Relaxed structures from a DFT study of randomly placed interstitial O atoms in Ir (Fm-3m); 12.0 per 100 lattice sites

They can include metastable forms, forms that only their symmetry keeps from distorting, and reference structures, such as a clean host or a free molecule. Many lattices were held, and may come from another functional. Learned potentials proposed many of the starting structures, and made any amorphous part.

A periodic cell (208 Ir and 25 O atoms), relaxed in PBEsol with the lattice free:
233
Lattice="3.9332 -9.9515 9.8832 3.9201 -7.8817 -11.7749 13.8034 5.9727 -0.0132" pbc="T T T"
Ir 5.878 -7.817 -9.962
Ir 15.73 -1.998 -9.952
Ir 7.904 -5.956 -9.766
Ir 11.7 -6.013 -9.78
Ir 13.849 -4.069 -9.788
Ir 9.73 -3.908 -9.782
Ir 17.795 -3.836 -9.839
O 6.907 -8.931 -8.72
Ir 11.965 -4.186 -7.969
Ir 17.518 -1.879 -8.043
Ir 13.782 -6.023 -7.857
Ir 7.849 -4.057 -7.883
Ir 13.847 -2.089 -7.89
Ir 5.837 -10.371 -7.821
Ir 9.799 -9.899 -7.827
Ir 11.759 -7.922 -7.813
Ir 5.975 -6.039 -7.793
Ir 9.877 -5.87 -7.848
Ir 15.84 -3.921 -7.824
Ir 15.746 0.024 -7.838
Ir 17.708 -6.035 -7.724
Ir 8.066 -7.743 -7.629
O 10.806 -2.95 -6.901
O 4.903 -8.925 -6.836
Ir 7.669 -10.052 -6.054
Ir 6.004 -3.719 -6.1
Ir 9.995 -7.715 -5.96
Ir 3.802 -6.173 -6.025
Ir 15.651 -5.97 -6.01
Ir 13.78 -4.008 -5.999
Ir 9.803 -11.832 -5.86
Ir 11.702 -9.844 -5.875
Ir 13.735 -7.911 -5.876
Ir 17.742 -7.916 -5.913
Ir 11.816 -5.902 -5.879
Ir 15.833 -2.066 -5.925
Ir 5.849 -11.968 -5.762
Ir 7.853 -5.852 -5.801
Ir 12.061 -1.845 -5.822
Ir 13.953 -0.108 -5.815
Ir 6.126 -7.775 -5.716
Ir 9.698 -4.093 -5.685
Ir 17.559 -4.148 -5.694
Ir 7.872 -1.972 -5.656
Ir 15.712 1.831 -5.706
O 4.892 -4.886 -4.959
O 8.85 -8.932 -4.886
Ir 11.752 0.141 -4.178
Ir 15.909 -7.691 -4.11
Ir 15.583 -4.243 -4.052
Ir 14.017 -2.199 -4.058
Ir 13.537 -9.957 -4.02
Ir 17.603 -9.798 -3.965
Ir 4.15 -7.818 -4.042
Ir 13.688 -5.992 -3.954
Ir 11.903 -3.98 -3.966
Ir 10.09 -2.108 -4.024
Ir 13.867 1.791 -3.964
Ir 9.87 -13.765 -3.91
Ir 7.883 -11.821 -3.94
Ir 15.615 -11.7 -3.869
Ir 5.924 -9.897 -3.929
Ir 11.752 -7.944 -3.88
Ir 9.848 -5.998 -3.886
Ir 5.779 -1.953 -3.912
Ir 11.801 -11.928 -3.818
Ir 19.71 -7.911 -3.832
Ir 17.814 -5.938 -3.807
Ir 7.798 -3.881 -3.815
Ir 15.848 -0.042 -3.841
Ir 9.963 -10.073 -3.734
Ir 7.788 -7.755 -3.699
Ir 6.037 -5.952 -3.699
Ir 3.819 -3.831 -3.677
O 14.693 -8.751 -2.987
O 16.734 -2.995 -2.988
O 12.864 -0.989 -2.956
O 8.855 -0.963 -2.923
Ir 9.943 -4.084 -2.159
Ir 8.059 -13.658 -2.086
Ir 17.846 -12.231 -2.092
Ir 19.453 -10.112 -2.103
Ir 5.958 -11.894 -1.964
Ir 7.887 -9.832 -1.963
Ir 11.751 -5.912 -1.995
Ir 15.707 -5.928 -2.016
Ir 13.785 -3.95 -1.988
Ir 7.429 -1.957 -1.954
Ir 5.803 0.078 -1.957
Ir 8.024 -17.696 -1.886
Ir 9.913 -15.784 -1.936
Ir 15.596 -13.973 -1.881
Ir 11.81 -13.836 -1.894
Ir 9.881 -11.862 -1.899
Ir 11.794 -9.851 -1.91
Ir 15.781 -9.903 -1.874
Ir 5.886 -7.93 -1.9
Ir 9.812 -7.899 -1.928
Ir 17.73 -7.926 -1.932
Ir 3.962 -6.042 -1.93
Ir 7.892 -5.885 -1.857
Ir 5.86 -3.998 -1.867
Ir 3.909 -1.929 -1.898
Ir 13.821 -11.854 -1.843
Ir 13.606 -7.635 -1.797
Ir 2.145 -4.036 -1.784
Ir 17.956 -4.04 -1.845
Ir 11.684 -2.151 -1.803
Ir 15.627 -1.833 -1.836
Ir 14.017 0.209 -1.803
Ir 11.828 1.832 -1.821
Ir 14.039 3.546 -1.836
Ir 9.996 0.043 -1.656
O 6.965 -14.971 -1.11
O 8.826 -2.965 -0.951
O 16.912 -11.02 -0.803
Ir 17.536 -5.833 -0.15
Ir 7.728 -11.608 -0.077
Ir 13.689 -9.638 -0.139
Ir 12.07 -0.114 -0.087
Ir 9.987 -14.002 -0.035
Ir 11.743 -11.85 -0.011
Ir 5.911 -9.754 0.048
Ir 9.832 -9.846 0.003
Ir 3.913 -7.935 0.015
Ir 7.865 -7.893 0.014
Ir 15.747 -7.934 -0.005
Ir 11.727 -7.788 -0.015
Ir 5.861 -5.991 0.027
Ir 9.78 -5.921 0.038
Ir 13.74 -5.775 0.005
Ir 3.972 -4.026 0.042
Ir 11.67 -3.998 -0.019
Ir 15.719 -3.903 -0.047
Ir 1.998 -1.956 0.046
Ir 13.839 -1.901 -0.035
Ir 7.822 -0.13 0.037
Ir 5.832 1.919 0.019
Ir 8.098 -16.01 0.116
Ir 6.014 -13.79 0.069
Ir 15.752 -12.365 0.099
Ir 5.878 -2.008 0.063
Ir 3.975 -0.033 0.075
Ir 15.864 0.04 0.055
Ir 9.522 1.933 0.091
Ir 17.972 -9.677 0.194
Ir 7.705 -4.149 0.217
Ir 9.986 -1.872 0.24
Ir 13.863 1.944 0.176
Ir 11.748 3.72 0.171
O 8.878 -12.733 1.076
O 14.714 -10.912 1.055
O 10.889 0.935 1.123
O 18.679 -6.766 1.193
Ir 13.613 -3.689 1.704
Ir 11.828 -9.728 1.804
Ir 13.624 -7.693 1.792
Ir 15.915 -6.095 1.806
Ir 9.798 -7.873 1.902
Ir 2.016 -4.036 1.945
Ir 17.719 -3.837 1.89
Ir 4.111 -2.198 1.887
Ir 15.738 -1.878 1.888
Ir 7.966 -14.29 1.991
Ir 7.963 -9.76 1.96
Ir 5.888 -7.885 2.012
Ir 3.945 -5.96 1.982
Ir 7.801 -6.008 2.01
Ir 11.75 -5.829 1.968
Ir 9.777 -4.002 2.004
Ir 7.823 -2.072 2.02
Ir 11.817 -1.859 2.013
Ir 5.905 -0.068 1.981
Ir 13.823 0.005 2.047
Ir 13.259 -11.873 2.064
Ir 5.985 -11.369 2.07
Ir 16.176 -9.977 2.065
Ir 5.902 -4.07 2.053
Ir 10.074 -11.589 2.214
Ir 9.665 -0.208 2.184
Ir 12.068 2.094 2.202
Ir 17.694 -8.016 2.383
O 14.879 -4.73 2.773
O 6.929 -12.932 2.976
O 14.731 -8.865 2.988
Ir 11.647 -7.998 3.737
Ir 11.941 -3.747 3.74
Ir 9.679 -6.101 3.784
Ir 13.738 -5.846 3.872
Ir 17.812 -5.804 3.88
Ir 3.995 -4.054 3.907
Ir 16.007 -3.541 3.891
Ir 13.863 -1.907 3.932
Ir 15.804 0.056 3.903
Ir 8.021 -11.612 4.028
Ir 9.741 -9.716 3.998
Ir 7.799 -7.893 4.017
Ir 4.029 -7.733 3.953
Ir 5.96 -5.917 3.987
Ir 7.876 -3.991 3.981
Ir 9.762 -2.059 3.999
Ir 11.775 -0.081 3.975
Ir 13.6 -10.113 4.081
Ir 5.908 -9.772 4.066
Ir 15.832 -7.576 4.145
O 10.863 -4.982 4.895
O 12.758 -7.022 5.064
Ir 15.793 -5.432 5.484
Ir 6.064 -11.972 5.733
Ir 11.597 -9.744 5.785
Ir 13.511 -3.839 5.798
Ir 17.684 -3.597 5.773
Ir 3.994 -5.895 5.945
Ir 7.886 -5.912 5.946
Ir 11.696 -1.97 5.916
Ir 15.846 -1.73 5.866
Ir 7.869 -9.853 5.986
Ir 5.932 -7.842 5.976
Ir 9.8 -7.838 5.967
Ir 9.641 -3.872 6.032
Ir 13.855 -8.231 6.218
Ir 11.806 -5.929 6.431
O 16.564 -6.779 6.726
O 4.889 -10.883 6.911
O 14.508 -5.139 6.947
Ir 15.709 -3.669 7.577
Ir 3.968 -7.897 7.889
Ir 7.885 -7.831 7.887
Ir 6.112 -9.762 8.046
Ir 11.697 -8.091 7.988
Ir 9.8 -5.96 8.023
Ir 13.676 -6.39 8.166
O 16.712 -5.013 8.741

A periodic cell (208 Ir and 25 O atoms), relaxed in PBEsol with the lattice free:
233
Lattice="3.9685 -7.9135 -11.8549 -11.844 3.9164 -7.8561 7.9268 11.8347 -3.9314" pbc="T T T"
Ir -1.786 3.962 -21.724
Ir 0.126 5.862 -21.731
Ir -3.73 3.953 -19.917
Ir 0.097 7.717 -19.8
Ir -5.842 -2.069 -19.737
Ir -3.878 0.012 -19.68
Ir -1.924 1.933 -19.69
Ir 0.08 3.928 -19.705
Ir 2.049 5.83 -19.738
Ir -1.786 5.91 -19.697
O 5.048 6.849 -18.728
O -2.697 -1.016 -18.559
Ir -3.956 5.85 -18.186
Ir -4.08 2.132 -18.059
Ir 4.09 2.087 -18.003
Ir -5.938 -4.032 -17.858
Ir -7.858 -2.115 -17.851
Ir 5.971 3.939 -17.858
Ir -1.184 0.012 -17.761
Ir 2.055 3.882 -17.782
Ir -2.022 3.98 -17.795
Ir 1.984 7.753 -17.792
Ir -5.858 0.015 -17.722
Ir 0.092 2.195 -17.654
Ir 0.126 5.795 -17.729
Ir -1.443 7.849 -17.725
Ir 0.104 9.952 -17.695
Ir -4.093 -2.081 -17.621
Ir 3.856 5.725 -17.601
O -2.716 1.063 -16.951
O 2.887 0.98 -16.832
O -2.968 6.902 -16.804
O -4.9 4.924 -16.649
Ir -4.15 -3.933 -15.954
Ir -6.161 -2.194 -15.957
Ir 5.734 2.104 -15.985
Ir -7.954 -0.188 -15.93
Ir -5.63 2.048 -15.927
Ir 7.857 3.849 -15.879
Ir -0.082 -4.065 -15.83
Ir -1.909 -1.928 -15.823
Ir -3.875 -0.035 -15.829
Ir 3.811 3.877 -15.759
Ir 0.177 7.817 -15.755
Ir 4.025 7.798 -15.782
Ir 2.148 9.7 -15.799
Ir -1.898 9.837 -15.77
Ir 1.949 -2.042 -15.743
Ir 4.098 -0.113 -15.668
Ir 0.16 4.051 -15.74
Ir 5.739 5.73 -15.694
Ir 2.025 5.919 -15.735
Ir 0.163 0.04 -15.582
Ir 1.85 2.107 -15.555
Ir -1.624 2.16 -15.635
Ir -3.635 3.751 -15.603
Ir -1.752 5.815 -15.646
Ir -4.068 8.07 -15.631
O -6.863 0.999 -14.775
O 6.897 1.009 -14.809
O -5.104 -1.06 -14.733
Ir 0.119 -6.19 -14.058
Ir 8.1 5.675 -14.059
Ir 1.735 -4.191 -13.953
Ir 4.093 -1.977 -14.004
Ir 5.701 3.94 -13.998
Ir 0.231 9.69 -14.038
Ir -3.961 -2.412 -13.864
Ir -1.807 0.169 -13.944
Ir -4.088 1.725 -13.884
Ir 8.395 2.001 -13.902
Ir 10.073 3.922 -13.886
Ir -3.807 5.796 -13.864
Ir 5.854 7.951 -13.93
Ir -5.872 8.16 -13.881
Ir -2.119 12.011 -13.942
Ir -1.821 -3.568 -13.782
Ir 0.098 -1.884 -13.763
Ir -9.762 -0.024 -13.773
Ir 3.889 1.938 -13.776
Ir -5.835 3.901 -13.79
Ir -1.652 4.069 -13.831
Ir 3.916 5.831 -13.799
Ir 2.102 7.835 -13.78
Ir -1.974 7.883 -13.809
Ir -3.858 9.901 -13.763
Ir 2.095 -0.042 -13.749
Ir 1.979 3.94 -13.688
Ir 0.117 5.979 -13.722
Ir 0.078 1.993 -13.61
Ir -8.014 2.136 -13.578
Ir 5.784 -0.097 -13.534
Ir -5.961 -0.019 -13.292
O 6.772 2.698 -12.963
O 6.809 -2.847 -12.94
O -0.825 10.945 -12.942
O -0.937 -5.05 -12.832
O 2.905 -3.047 -12.823
O -2.98 -0.991 -12.811
O -2.925 2.916 -12.799
O 7.039 6.795 -12.833
O -6.941 6.911 -12.738
Ir 10.055 5.985 -12.088
Ir -4.113 7.608 -12.05
Ir 7.982 3.87 -11.987
Ir 4.186 7.628 -11.966
Ir 1.877 9.993 -12.023
Ir 2 -5.994 -11.933
Ir 3.962 3.822 -11.853
Ir 0.01 7.938 -11.924
Ir 0.028 -0.022 -11.799
Ir -9.909 2.013 -11.786
Ir 5.931 5.562 -11.77
Ir -1.916 5.889 -11.822
Ir 2.004 5.975 -11.789
Ir -1.944 9.831 -11.849
Ir -5.771 9.852 -11.822
Ir -3.854 11.836 -11.792
Ir -1.923 13.758 -11.815
Ir 4.109 -4.16 -11.709
Ir 0.193 -3.862 -11.666
Ir 5.569 -1.91 -11.718
Ir -8.01 0.029 -11.749
Ir 3.773 -0.006 -11.707
Ir -5.984 2.042 -11.732
Ir 1.983 1.963 -11.749
Ir -7.9 3.933 -11.695
Ir 0.047 3.934 -11.719
Ir 8.158 7.953 -11.687
Ir -1.722 -2.021 -11.642
Ir 1.842 -1.835 -11.637
Ir -4.091 0.139 -11.589
Ir -1.895 1.729 -11.641
Ir 5.662 1.739 -11.649
Ir -4.065 4.017 -11.635
Ir -5.874 5.736 -11.574
Ir 0.183 12.011 -11.637
O 8.971 5.003 -10.773
O -3.051 8.68 -10.793
O 2.992 8.778 -10.85
Ir 2.16 4.101 -9.956
Ir 4.166 5.769 -10.012
Ir -7.628 10.044 -9.976
Ir 2.008 -3.923 -9.883
Ir 5.659 -0.138 -9.889
Ir -0.109 1.776 -9.925
Ir -3.854 5.89 -9.875
Ir -5.948 7.867 -9.87
Ir -0.04 9.903 -9.885
Ir 2.065 11.733 -9.868
Ir -3.923 -1.994 -9.846
Ir 3.859 -2.04 -9.795
Ir 1.956 -0.008 -9.751
Ir -5.97 0.07 -9.82
Ir -7.919 1.981 -9.801
Ir 5.998 3.819 -9.829
Ir -9.819 3.923 -9.769
Ir -5.965 3.86 -9.763
Ir -2.004 3.873 -9.839
Ir -0.013 5.74 -9.762
Ir -7.9 5.923 -9.804
Ir 1.528 7.859 -9.833
Ir 5.904 7.947 -9.803
Ir -1.949 11.821 -9.839
Ir 0.006 13.83 -9.836
Ir 0.032 -1.971 -9.721
Ir -1.962 -0.096 -9.745
Ir -3.963 1.958 -9.747
Ir 3.913 1.956 -9.732
Ir 7.745 6.085 -9.674
Ir -1.762 7.654 -9.702
Ir 4.152 9.939 -9.712
Ir -4.051 9.978 -9.691
O 2.95 6.848 -8.853
O 0.987 2.967 -8.8
Ir -3.916 7.857 -8.138
Ir -5.723 5.745 -8.007
Ir 2.008 9.782 -7.961
Ir 0.042 11.866 -7.954
Ir -3.989 -0.08 -7.925
Ir 3.985 -0.091 -7.855
Ir -1.952 1.98 -7.904
Ir -7.876 3.932 -7.87
Ir -3.928 3.859 -7.892
Ir 3.957 4.006 -7.94
Ir -2.099 5.839 -7.853
Ir 5.89 6.039 -7.888
Ir 7.891 7.937 -7.889
Ir -2.011 9.853 -7.882
Ir 3.983 11.733 -7.92
Ir -1.955 -2.037 -7.847
Ir 2.051 -1.983 -7.828
Ir 0.004 -0.031 -7.803
Ir -5.906 1.988 -7.825
Ir -0.047 7.964 -7.795
Ir 2.103 1.736 -7.728
Ir 5.796 2.175 -7.652
Ir 1.777 5.691 -7.692
Ir 4.062 7.983 -7.685
Ir 5.839 9.739 -7.661
Ir -0.213 4.057 -7.632
Ir -2.119 0.139 -6.104
Ir 0.169 -2.128 -6.003
Ir -3.961 1.966 -5.997
Ir 2.155 3.733 -6.005
Ir -0.272 6.134 -5.957
Ir -2.374 7.763 -6.035
Ir 3.863 1.679 -5.945
Ir -0.01 1.955 -5.877
Ir -6.007 3.913 -5.901
Ir -3.963 5.636 -5.886
Ir 3.881 5.885 -5.915
Ir 1.96 7.899 -5.907
Ir 6.071 7.882 -5.87
Ir 3.894 9.844 -5.861
Ir 7.936 9.925 -5.926
Ir 5.98 11.766 -5.903
Ir 1.873 -0.046 -5.823
Ir -2.014 3.875 -5.831
O -0.973 -0.951 -4.899
O 0.97 4.957 -4.889
Ir -5.771 1.779 -4.151
Ir 4.217 7.828 -4.088
Ir -2.016 1.85 -4.025
Ir 2.014 1.98 -3.963
Ir 6.066 9.87 -4.009
Ir 0.165 0.182 -3.762
Ir -0.236 3.755 -3.808
Ir 3.722 4.12 -3.772
Ir 2.186 6.169 -3.789
Ir 1.743 3.752 -2.087
Ir -0.062 1.93 -1.885
Ir 0.022 -0.023 -0.065

A periodic cell (208 Ir and 25 O atoms), relaxed in PBEsol with the lattice free:
233
Lattice="-0.0161 11.8309 -7.9257 -0.0096 -7.8519 -11.8354 -15.8183 0.009 -0.0187" pbc="T T T"
Ir -11.694 3.777 -19.581
Ir -8.103 2.132 -17.907
Ir -0.158 2.078 -17.878
Ir -4.048 2.024 -17.777
Ir -2.089 3.997 -17.819
Ir -13.656 3.771 -17.686
Ir -9.836 4.058 -17.719
Ir -6.137 3.802 -17.55
Ir -11.623 2.12 -17.536
O -6.934 1.015 -16.783
Ir -0.323 0.231 -16.009
Ir -15.798 4.004 -15.973
Ir -4.019 0.095 -15.852
Ir -13.788 1.914 -15.895
Ir -2.099 2.108 -15.854
Ir -1.879 5.77 -15.897
Ir -11.77 4.048 -15.757
Ir -4.005 4.035 -15.787
Ir -13.787 5.879 -15.831
Ir -9.825 5.886 -15.799
Ir -5.967 6.003 -15.811
Ir -9.776 2.064 -15.722
Ir -7.922 3.989 -15.698
Ir -11.674 0.255 -15.638
Ir -5.799 2.115 -15.583
Ir -8.058 -0.021 -15.526
O -10.912 -2.889 -14.906
O -5.099 -2.911 -14.937
O -14.944 -0.852 -14.888
O -3.091 6.932 -14.855
Ir -15.73 2.148 -14.174
Ir -13.94 3.871 -14.072
Ir -13.599 -4.054 -13.987
Ir -2.213 -0.033 -14.009
Ir -11.693 6.126 -13.995
Ir -2.015 4.05 -13.91
Ir -15.827 5.969 -13.928
Ir -7.961 5.962 -13.866
Ir -2.106 -3.976 -13.844
Ir -0.392 -2.042 -13.779
Ir -3.933 -1.867 -13.763
Ir -12.082 -1.684 -13.798
Ir -6.014 0.026 -13.847
Ir -7.931 1.999 -13.763
Ir -3.941 2.035 -13.766
Ir -11.775 2.122 -13.776
Ir -6.036 3.923 -13.752
Ir -9.858 4.007 -13.786
Ir -13.829 7.838 -13.843
Ir -5.906 7.858 -13.818
Ir -6.136 -4.07 -13.738
Ir -8.038 -1.903 -13.657
Ir -9.915 0.13 -13.728
Ir -13.725 0.287 -13.738
Ir -4.208 5.749 -13.687
Ir -9.807 -3.859 -13.489
Ir -1.999 7.823 -13.471
O -1.062 1.145 -12.897
O -12.842 4.986 -12.839
Ir -14.166 -2.103 -12.42
Ir -0.137 4.184 -12.104
Ir -10.103 -1.732 -11.981
Ir -4.224 -0.098 -11.99
Ir -13.637 2.034 -11.962
Ir -6.199 5.799 -11.977
Ir -3.933 8.091 -11.962
Ir -5.984 -5.833 -11.888
Ir -13.892 -5.447 -11.875
Ir -11.71 -4.132 -11.938
Ir -7.819 -4.13 -11.882
Ir -4.023 -3.905 -11.871
Ir -6.035 -2.001 -11.856
Ir -2.139 -1.921 -11.857
Ir -9.862 5.962 -11.888
Ir -0.129 7.721 -11.898
Ir -11.892 7.904 -11.861
Ir -7.929 7.924 -11.885
Ir -9.843 -6.01 -11.812
Ir -2.076 -5.865 -11.83
Ir -0.203 -3.849 -11.757
Ir -15.769 -0.009 -11.827
Ir -11.87 0.135 -11.806
Ir -7.897 0.054 -11.804
Ir -9.827 1.994 -11.788
Ir -5.973 1.969 -11.818
Ir -2.041 2.495 -11.794
Ir -7.966 3.926 -11.833
Ir -4.161 3.988 -11.799
Ir -2.126 5.849 -11.786
Ir -11.637 3.869 -11.698
Ir -13.965 6.113 -11.633
O -14.843 -6.901 -10.87
O -12.902 -2.856 -10.948
O -2.995 0.969 -10.897
O -14.879 3.101 -10.868
O -14.749 8.931 -10.875
O -8.984 -2.919 -10.825
O -4.985 6.866 -10.835
O -4.89 -6.971 -10.733
O -14.7 -1.167 -10.688
Ir -4.087 -1.902 -9.98
Ir -11.729 5.931 -9.965
Ir -11.948 -5.962 -9.937
Ir -6.019 -3.909 -9.885
Ir -2.132 -3.828 -9.944
Ir -9.815 0.068 -9.859
Ir -5.937 0.094 -9.88
Ir -11.791 2.029 -9.865
Ir -7.899 2.022 -9.857
Ir -9.799 3.985 -9.873
Ir -6.003 3.976 -9.911
Ir -7.89 5.952 -9.894
Ir -0.058 5.99 -9.877
Ir -9.815 7.829 -9.909
Ir -2.038 7.84 -9.936
Ir -3.959 9.802 -9.921
Ir -7.93 9.919 -9.948
Ir -7.874 -5.914 -9.846
Ir -0.222 -5.739 -9.8
Ir -11.681 -1.786 -9.796
Ir -7.763 -1.784 -9.756
Ir -1.77 -0.196 -9.834
Ir -13.656 0.212 -9.766
Ir -0.173 1.821 -9.755
Ir -4.14 2.16 -9.756
Ir -13.597 4.173 -9.765
Ir -6.108 8.089 -9.777
Ir -0.286 9.942 -9.8
Ir -3.841 -5.71 -9.657
Ir -10.092 -4.124 -9.724
Ir -13.968 -4.027 -9.71
Ir -1.901 3.942 -9.687
Ir -3.78 5.724 -9.72
Ir -11.767 9.659 -9.651
Ir -0.146 -2.207 -9.57
Ir -13.647 7.791 -9.626
Ir -2.172 1.729 -8.051
Ir -15.614 4.123 -8.089
Ir -3.817 11.633 -8.078
Ir -4.175 -3.686 -8.042
Ir -2.273 -1.837 -8.006
Ir -11.845 0.048 -7.969
Ir -13.838 2.067 -7.953
Ir -9.871 2.074 -7.984
Ir -5.911 5.921 -8.038
Ir -11.628 7.666 -7.992
Ir -3.974 7.848 -8.028
Ir -0.092 7.892 -7.963
Ir -9.795 9.822 -7.987
Ir -14.052 10.042 -8.036
Ir -0.345 11.727 -8.01
Ir -15.638 -4.086 -7.882
Ir -7.943 -3.979 -7.933
Ir -11.914 -3.864 -7.923
Ir -13.819 -1.975 -7.862
Ir -9.784 -1.979 -7.938
Ir -5.946 -1.862 -7.938
Ir -15.788 -0.032 -7.873
Ir -7.895 0.042 -7.93
Ir -4.093 0.018 -7.871
Ir -5.956 1.999 -7.871
Ir -11.784 3.958 -7.945
Ir -7.865 3.962 -7.948
Ir -9.78 5.87 -7.943
Ir -1.932 5.93 -7.863
Ir -7.933 7.923 -7.95
Ir -2.092 9.731 -7.911
Ir -5.944 9.904 -7.882
Ir -7.911 11.779 -7.906
Ir -3.869 3.928 -7.846
Ir -13.774 5.973 -7.76
O -0.941 2.883 -6.963
O -1.051 -2.894 -6.856
O -12.794 8.863 -6.88
Ir -10.008 0.132 -6.211
Ir -5.793 7.809 -6.215
Ir -7.726 -2.132 -6.095
Ir -11.732 -1.995 -6.058
Ir -13.711 0.041 -6.071
Ir -8.027 1.847 -6.091
Ir -11.876 2.003 -6.119
Ir -5.758 4.116 -6.123
Ir -11.658 5.751 -6.094
Ir -7.85 5.96 -6.119
Ir -3.966 1.929 -5.951
Ir -13.871 3.905 -6.031
Ir -3.933 5.975 -6.017
Ir -14.297 7.911 -5.954
Ir -2.1 7.911 -6.005
Ir -9.844 7.967 -6.001
Ir -9.799 -3.883 -5.943
Ir -3.976 -1.94 -5.942
Ir -5.951 0.025 -5.933
Ir -2.004 -0.026 -5.933
Ir -9.768 3.94 -5.941
Ir -0.027 5.821 -5.907
Ir -15.662 -1.726 -5.796
Ir -15.621 1.783 -5.792
Ir -2.098 4.051 -5.827
O -8.91 -1.002 -4.978
O -12.805 6.949 -4.959
O -6.869 2.991 -4.895
Ir -13.627 -1.931 -4.336
Ir -9.94 1.822 -4.26
Ir -9.793 6.117 -4.253
Ir -6.067 6.204 -4.275
Ir -11.719 0.049 -4.186
Ir -11.972 3.715 -4.226
Ir -3.865 3.734 -4.079
Ir -5.958 -1.965 -3.991
Ir -3.937 -0.07 -3.965
Ir -1.987 1.918 -3.984
Ir -0.131 3.917 -3.958
Ir -7.905 4.442 -3.968
Ir -13.877 5.528 -3.979
Ir -2.057 5.947 -4.044
Ir -1.966 -1.93 -3.921
Ir -0.075 0.025 -3.901
Ir -13.828 1.812 -3.92
Ir -10.053 -2.107 -3.773
Ir -7.724 0.115 -3.836
Ir -5.736 1.791 -3.775
O -8.828 2.916 -3.046
O -12.84 -0.899 -2.795
Ir -11.592 2.033 -2.251
Ir -2.037 0.076 -2.07
Ir -5.835 -0.096 -1.953
Ir -9.865 -0.022 -2.025
Ir -14.351 0.062 -1.917
Ir -7.731 1.735 -1.856
Ir -3.954 1.938 -1.92
Ir -0.043 2.138 -1.936
O -12.791 0.975 -1
